Relaxed point defects in HgZnGe2As4 (I-4)

Each is one defect in a periodic cell, named by the atoms that it adds and removes. Nearby atoms may have rearranged, and its site needn't be the most stable one. Unless it was free, the lattice is the bulk crystal's, which may come from another functional.

Zn in place of one As atom (As23Ge12Hg6Zn7, charge -2, atomic moments summing to 0.6 μB), relaxed in r2SCAN+rVV10:
48
Lattice="2.8963 -8.6889 -5.628 2.8963 8.6889 -5.628 8.6889 -2.8963 5.628" pbc="T T T"
Zn 5.775 -2.863 -8.433
As 10.241 -1.431 -7.158
Zn 7.051 1.107 -7.226
As 7.147 -4.435 -7.096
As 4.398 4.417 -7.13
As 4.346 -1.425 -7.026
Hg 8.277 2.902 -6.016
Hg 8.659 -2.852 -5.654
Ge 5.802 -5.829 -5.62
Ge 11.546 -0.062 -5.616
Ge 5.747 0.034 -5.62
Hg 2.921 2.87 -5.626
Ge 5.76 5.758 -5.619
Hg 14.407 -2.908 -5.498
As 10.104 1.478 -4.387
As 7.208 -7.232 -4.225
As 4.457 -4.386 -4.21
As 10.207 -4.39 -4.175
As 7.119 -1.355 -4.167
As 7.144 4.392 -4.157
As 4.464 7.147 -4.167
As 4.355 1.325 -4.1
As 13.017 -1.293 -4.013
Zn 8.671 -5.806 -2.857
Zn 8.744 0.038 -2.941
Ge 11.517 2.853 -2.86
Ge 5.805 -8.695 -2.813
Ge 5.852 -2.919 -2.818
Ge 11.62 -2.907 -2.788
Ge 5.76 2.888 -2.821
Zn 8.723 5.732 -2.823
Zn 3.1 -5.672 -2.658
Zn 2.841 -0.027 -2.746
As 10.007 -7.394 -1.508
As 4.271 -1.591 -1.482
As 10.074 -1.503 -1.514
As 7.34 1.526 -1.529
As 7.324 -4.311 -1.443
As 1.458 1.496 -1.415
As 10.076 4.251 -1.436
Hg 5.834 -0.033 -0.099
Hg 11.456 -5.863 -0.031
Ge 8.711 -2.897 -0.036
Ge 8.664 2.896 0.003
As 7.325 -1.55 1.433
As 10.042 -4.288 1.476
As 10.054 1.513 1.46
Ge 8.689 -0.029 2.81

Zn in place of one Ge atom (As24Ge11Hg6Zn7, charge -2), relaxed in r2SCAN+rVV10:
48
Lattice="2.8963 -8.6889 -5.628 2.8963 8.6889 -5.628 8.6889 -2.8963 5.628" pbc="T T T"
Zn 5.828 -2.914 -8.385
Zn 5.763 2.896 -8.383
As 7.151 -4.479 -7.119
As 4.421 -1.38 -7.117
As 10.208 -1.376 -7.1
As 7.167 1.365 -7.056
As 4.4 4.442 -7.045
Hg 8.606 -2.925 -5.686
Ge 5.784 -5.743 -5.616
Hg 2.902 -2.903 -5.64
Ge 5.744 -0.002 -5.602
Ge 11.577 0.004 -5.62
Hg 2.916 2.811 -5.594
Hg 8.644 2.977 -5.586
As 7.162 -7.176 -4.193
As 10.233 -4.421 -4.223
As 7.158 -1.375 -4.162
As 12.959 -1.38 -4.158
As 10.198 1.375 -4.166
As 4.433 7.172 -4.152
As 4.389 -4.423 -4.124
As 4.464 1.37 -4.132
As 7.12 4.437 -4.115
Zn 8.702 -5.788 -2.865
Zn 2.898 0.014 -2.892
Ge 5.792 -8.668 -2.802
Ge 5.78 -2.879 -2.806
Ge 11.581 -2.925 -2.824
Zn 8.675 -0.006 -2.771
Zn 5.796 2.888 -2.793
Ge 11.578 2.883 -2.797
As 10.066 -7.327 -1.484
As 7.31 -4.278 -1.495
As 10.07 -1.551 -1.491
As 4.263 -1.49 -1.482
As 1.533 1.526 -1.462
As 7.346 1.556 -1.51
As 10.051 4.253 -1.468
Hg 5.866 0.026 -0.06
Ge 2.949 -2.878 0.027
Ge 8.683 -2.904 -0.008
Ge 8.708 2.823 -0.001
As 10.041 -4.29 1.46
As 7.339 -1.516 1.47
As 10.113 1.515 1.481
Zn 5.788 -2.902 2.765
Ge 8.722 0.001 2.815
Hg 8.691 -2.914 5.609

Zn in place of one Ge atom (As24Ge11Hg6Zn7, charge -1, atomic moments summing to 0.6 μB), relaxed in r2SCAN+rVV10:
48
Lattice="2.8963 -8.6889 -5.628 2.8963 8.6889 -5.628 8.6889 -2.8963 5.628" pbc="T T T"
Zn 5.83 -2.915 -8.391
Zn 5.765 2.895 -8.382
As 7.169 -4.467 -7.102
As 4.406 -1.392 -7.119
As 10.204 -1.381 -7.098
As 7.175 1.375 -7.055
As 4.396 4.437 -7.044
Hg 8.626 -2.918 -5.666
Ge 5.783 -5.743 -5.627
Hg 2.899 -2.903 -5.623
Ge 5.743 -0.001 -5.635
Hg 2.914 2.828 -5.583
Hg 8.651 2.983 -5.578
As 7.159 -7.176 -4.189
As 10.228 -4.428 -4.208
As 7.147 -1.363 -4.161
As 12.961 -1.375 -4.154
As 10.197 1.37 -4.168
As 4.387 -4.427 -4.122
As 4.46 1.349 -4.127
As 7.12 4.444 -4.105
As 4.435 7.161 -4.144
Zn 8.699 -5.801 -2.86
Zn 2.89 0.007 -2.885
Ge 5.792 -8.668 -2.806
Ge 5.779 -2.882 -2.816
Ge 11.583 -2.921 -2.838
Zn 8.676 -0.004 -2.789
Zn 5.788 2.889 -2.827
Ge 11.576 2.879 -2.809
As 10.071 -7.323 -1.476
As 7.304 -4.283 -1.5
As 4.274 -1.485 -1.477
As 10.082 -1.539 -1.483
As 1.528 1.521 -1.462
As 7.324 1.544 -1.502
As 10.067 4.26 -1.464
Ge 8.685 -8.689 -0.005
Ge 2.949 -2.877 0.008
Ge 8.684 -2.905 -0.03
Hg 0.009 -0.013 -0.004
Hg 5.867 0.02 -0.034
Ge 8.706 2.834 -0.023
As 10.036 -4.286 1.464
As 7.345 -1.528 1.475
As 10.107 1.52 1.489
Zn 5.793 -2.901 2.769
Ge 8.716 0.002 2.811

Ge in place of one Hg atom (As24Ge13Hg5Zn6, charge +2), relaxed in r2SCAN+rVV10:
48
Lattice="2.8963 -8.6889 -5.628 2.8963 8.6889 -5.628 8.6889 -2.8963 5.628" pbc="T T T"
Zn 5.741 -2.9 -8.439
As 7.117 -4.458 -7.118
As 4.415 -1.386 -7.072
As 10.146 -1.383 -7.135
As 7.138 1.386 -7.05
As 4.424 4.404 -7.113
Hg 8.634 -2.916 -5.653
Ge 5.769 -5.798 -5.571
Ge 5.767 -0.007 -5.583
Hg 2.912 2.875 -5.644
As 7.177 -7.174 -4.171
As 10.195 -4.411 -4.176
As 7.164 -1.384 -4.159
As 13.007 -1.446 -4.238
As 4.339 7.224 -4.226
As 4.414 -4.403 -4.149
As 4.403 1.384 -4.132
As 10.243 1.372 -4.146
As 7.139 4.444 -4.142
Ge 5.752 -8.622 -2.812
Zn 2.925 -5.81 -2.827
Zn 8.67 -5.777 -2.822
Ge 11.595 -2.959 -2.811
Ge 5.803 -2.894 -2.8
Zn 2.881 -0.033 -2.803
Zn 8.697 -0.015 -2.832
Ge 5.788 2.9 -2.799
As 10.048 -7.317 -1.495
As 7.315 -4.264 -1.465
As 4.301 -1.504 -1.472
As 10.104 -1.523 -1.505
As 7.377 1.572 -1.497
As 1.447 1.46 -1.403
As 10.125 4.318 -1.4
Ge 8.669 -8.693 -0.057
Hg 5.8 -5.776 0.009
Hg 11.577 -5.831 -0.018
Ge 2.905 -2.877 -0.044
Ge 8.723 -2.899 -0.023
Hg 5.835 0.039 -0.037
Ge 11.575 5.786 -0.005
Ge 8.704 2.889 0.077
As 10.09 -4.272 1.435
As 7.322 -1.531 1.413
As 10.075 1.462 1.487
Ge 8.753 -5.777 2.809
Zn 5.801 -2.857 2.801
Ge 8.629 -0.028 2.813

Ge in place of one Zn atom (As24Ge13Hg6Zn5, charge +2), relaxed in r2SCAN+rVV10:
48
Lattice="2.8963 -8.6889 -5.628 2.8963 8.6889 -5.628 8.6889 -2.8963 5.628" pbc="T T T"
Zn 5.79 -2.912 -8.433
Ge 5.784 2.896 -8.447
As 7.149 -4.419 -7.07
As 4.426 -1.373 -7.094
As 10.205 -1.358 -7.087
As 7.201 1.39 -7.054
As 4.377 4.395 -7.043
Ge 5.785 -5.834 -5.628
Hg 8.699 -2.912 -5.647
Ge 5.746 0.004 -5.598
As 7.188 -7.163 -4.18
As 4.396 -4.378 -4.213
As 10.249 -4.389 -4.182
As 7.148 -1.404 -4.195
As 12.986 -1.423 -4.222
As 10.197 1.36 -4.17
As 4.43 7.142 -4.151
As 4.415 1.373 -4.128
As 7.158 4.402 -4.108
Ge 5.822 -8.684 -2.857
Zn 8.699 -5.76 -2.846
Ge 5.786 -2.88 -2.767
Ge 11.582 -2.9 -2.764
Zn 2.889 -0.017 -2.809
Zn 8.645 -0.015 -2.834
Ge 5.776 2.887 -2.766
As 10.062 -7.316 -1.52
As 7.322 -4.263 -1.481
As 4.264 -1.52 -1.452
As 10.035 -1.526 -1.485
As 1.52 1.534 -1.501
As 7.319 1.528 -1.467
As 10.074 4.249 -1.468
Hg 11.495 -5.757 -0.062
Hg 0.093 -0.06 -0.069
Ge 8.695 -8.641 -0.015
Hg 5.822 -5.713 0.042
Ge 2.947 -2.906 0.034
Ge 8.678 -2.892 0.01
Hg 11.531 -0.089 0.038
Hg 5.813 -0.007 -0.015
Ge 8.701 2.89 0.009
As 10.054 -4.267 1.467
As 7.313 -1.519 1.464
As 10.076 1.523 1.461
Ge 8.673 -5.792 2.781
Zn 5.803 -2.885 2.824
Ge 8.693 0.002 2.793
